Relaxed structures: Pm-3m SrMg(111) on I41/a SrAu2O4(100)

2 cells of SrMg(111) on 1 of SrAu2O4(100), with [10-1] along [010]; the film is strained by +4.5% and −0.4% in the plane and −0.5% along its normal. The learned potential PET-MAD placed the film on the substrate, for up to three pairs of terminations. DFT then relaxed up to 6 Å on each side of the interface, with the rest of the substrate held and the rest of the film rigid, and the same atoms of each slab alone.

The interface (24 Au, 10 Mg, 48 O and 22 Sr atoms), relaxed in r2SCAN+rVV10:
104
Lattice="6.1756 0 0 0 10.201 0 0 0 43.2" pbc="T T F"
O 0.914 8 6.818
Au 6.035 6.366 7.056
O 5.31 4.56 7.263
O 4.328 7.287 7.469
O 1.248 0.521 7.808
Sr 6.114 2.442 8.426
Sr 3.256 5.217 8.512
Au 1.55 8.918 8.465
Au 4.583 8.946 8.505
O 4.748 0.519 9.389
O 1.825 7.109 9.373
O 3.986 3.057 9.78
O 0.998 4.581 9.762
Au 3.018 1.291 9.984
Au 0.085 6.352 10.009
O 2.163 9.704 10.226
O 5.341 8.123 10.256
O 1.278 2.072 10.611
O 4.486 5.605 10.636
Sr 0 0.019 11.527
Au 1.546 3.822 11.535
Au 4.639 3.819 11.535
Sr 3.086 7.666 11.553
O 4.836 2.052 12.464
O 1.748 5.599 12.464
O 0.922 8.149 12.882
O 4.01 9.703 12.882
Au 3.088 1.275 13.085
Au 0 6.376 13.085
O 2.166 3.049 13.289
O 5.253 4.602 13.289
O 1.34 0.498 13.707
O 4.428 7.152 13.707
Sr 0 2.55 14.629
Sr 3.088 5.101 14.629
Au 1.544 8.926 14.629
Au 4.632 8.926 14.629
O 4.836 0.498 15.552
O 1.748 7.152 15.552
O 4.01 3.049 15.969
O 0.922 4.602 15.969
Au 3.088 1.275 16.173
Au 0 6.376 16.173
O 5.253 8.149 16.377
O 2.166 9.703 16.377
O 1.34 2.052 16.795
O 4.428 5.599 16.795
Sr 0 0 17.717
Au 1.544 3.825 17.717
Au 4.632 3.825 17.717
Sr 3.088 7.651 17.717
O 4.836 2.052 18.639
O 1.748 5.599 18.639
O 0.922 8.149 19.057
O 4.01 9.703 19.057
Au 3.088 1.275 19.261
Au 0 6.376 19.261
O 2.166 3.049 19.465
O 5.253 4.602 19.465
O 1.337 0.527 19.916
O 4.448 7.131 19.972
Sr 3.098 4.973 20.748
Sr 6.164 2.631 20.846
Au 1.553 8.939 20.779
Au 4.667 8.953 20.796
O 1.755 7.109 21.549
O 4.843 0.575 21.586
O 3.958 3.04 22.086
O 0.983 4.699 22.204
Au 3.103 1.267 22.361
Au 0.091 6.458 22.463
O 5.313 8.255 22.63
O 2.161 9.66 22.579
O 1.526 1.91 23.387
Sr 3.112 7.531 23.529
Sr 5.987 0.297 23.742
O 4.821 5.83 23.742
Au 1.515 4.266 24.092
Au 4.576 3.863 24.289
O 4.332 1.945 25.059
Mg 2.389 1.936 25.233
Sr 0.168 6.214 25.758
O 2.446 7.21 25.915
Au 1.739 9.107 25.95
O 1.712 3.712 26.092
O 0.996 0.751 26.161
Sr 5.806 2.601 26.733
Mg 3.513 7.782 27.495
Sr 2.726 4.46 28.067
Sr 0.193 9.707 28.42
Mg 5.791 6.192 29.418
Mg 3.243 1.011 29.53
Sr 6.016 2.828 30.913
Sr 2.878 7.837 30.938
Mg 2.892 4.466 31.943
Mg 5.98 9.567 31.943
Sr 2.893 1.04 33.072
Sr 5.981 6.141 33.072
Mg 5.985 2.735 34.529
Mg 2.897 7.836 34.529
Sr 2.895 4.368 35.522
Sr 5.983 9.469 35.522
Mg 2.895 0.835 36.353
Mg 5.982 5.935 36.353

The slab of I41/a SrAu2O4(100) alone (24 Au, 48 O and 12 Sr atoms), relaxed in r2SCAN+rVV10:
84
Lattice="6.1756 0 0 0 10.201 0 0 0 32" pbc="T T F"
O 0.914 8 6.647
Au 6.035 6.366 6.884
O 5.31 4.56 7.092
O 4.328 7.287 7.298
O 1.248 0.521 7.636
Sr 6.114 2.442 8.255
Sr 3.256 5.217 8.341
Au 1.55 8.918 8.293
Au 4.583 8.946 8.334
O 4.748 0.519 9.218
O 1.825 7.109 9.202
O 3.986 3.057 9.608
O 0.998 4.581 9.59
Au 3.018 1.291 9.813
Au 0.085 6.352 9.838
O 5.341 8.123 10.085
O 2.163 9.704 10.055
O 1.278 2.072 10.44
O 4.486 5.605 10.465
Sr 0 0.019 11.355
Au 1.546 3.822 11.364
Au 4.639 3.819 11.364
Sr 3.086 7.666 11.381
O 4.836 2.052 12.292
O 1.748 5.599 12.292
O 0.922 8.149 12.71
O 4.01 9.703 12.71
Au 3.088 1.275 12.914
Au 0 6.376 12.914
O 2.166 3.049 13.118
O 5.253 4.602 13.118
O 1.34 0.498 13.536
O 4.428 7.152 13.536
Sr 0 2.55 14.458
Sr 3.088 5.101 14.458
Au 1.544 8.926 14.458
Au 4.632 8.926 14.458
O 4.836 0.498 15.38
O 1.748 7.152 15.38
O 4.01 3.049 15.798
O 0.922 4.602 15.798
Au 3.088 1.275 16.002
Au 0 6.376 16.002
O 5.253 8.149 16.206
O 2.166 9.703 16.206
O 1.34 2.052 16.624
O 4.428 5.599 16.624
Sr 0 0 17.546
Au 1.544 3.825 17.546
Au 4.632 3.825 17.546
Sr 3.088 7.651 17.546
O 4.836 2.052 18.468
O 1.748 5.599 18.468
O 0.922 8.149 18.886
O 4.01 9.703 18.886
Au 3.088 1.275 19.09
Au 0 6.376 19.09
O 2.166 3.049 19.294
O 5.253 4.602 19.294
O 1.335 0.499 19.702
O 4.438 7.16 19.706
Sr 0 2.569 20.616
Sr 3.091 5.122 20.632
Au 1.539 8.927 20.629
Au 4.63 8.926 20.631
O 4.78 0.507 21.54
O 1.802 7.181 21.563
O 3.922 3.018 21.889
O 0.953 4.612 21.959
Au 3.006 1.259 22.162
Au 0.069 6.389 22.181
O 5.287 8.155 22.381
O 2.093 9.688 22.393
O 1.259 2.021 22.789
O 4.52 5.613 22.779
Sr 6.029 0.08 23.636
Au 4.709 3.829 23.646
Au 1.548 3.82 23.723
Sr 3.17 7.582 23.711
O 1.898 5.596 24.386
O 4.956 2.131 24.631
O 3.958 9.677 24.856
Au 3.224 1.289 25.099
O 2.071 2.857 25.367

The strained slab of Pm-3m SrMg(111) alone (10 Mg and 10 Sr atoms), relaxed in r2SCAN+rVV10:
20
Lattice="6.1756 0 0 0 10.201 0 0 0 24" pbc="T T F"
Sr 2.888 1.175 6.766
Sr 5.97 6.265 6.768
Mg 5.977 2.865 8.144
Mg 2.884 7.968 8.142
Sr 2.885 4.51 9.218
Sr 5.969 9.608 9.215
Mg 2.878 1.051 10.283
Mg 5.971 6.152 10.285
Sr 5.966 2.727 11.664
Sr 2.88 7.828 11.663
Mg 2.877 4.403 12.781
Mg 5.965 9.504 12.781
Sr 2.878 0.977 13.911
Sr 5.966 6.078 13.911
Mg 5.97 2.672 15.367
Mg 2.882 7.773 15.367
Sr 2.881 4.305 16.36
Sr 5.968 9.406 16.36
Mg 2.88 0.772 17.191
Mg 5.968 5.872 17.191
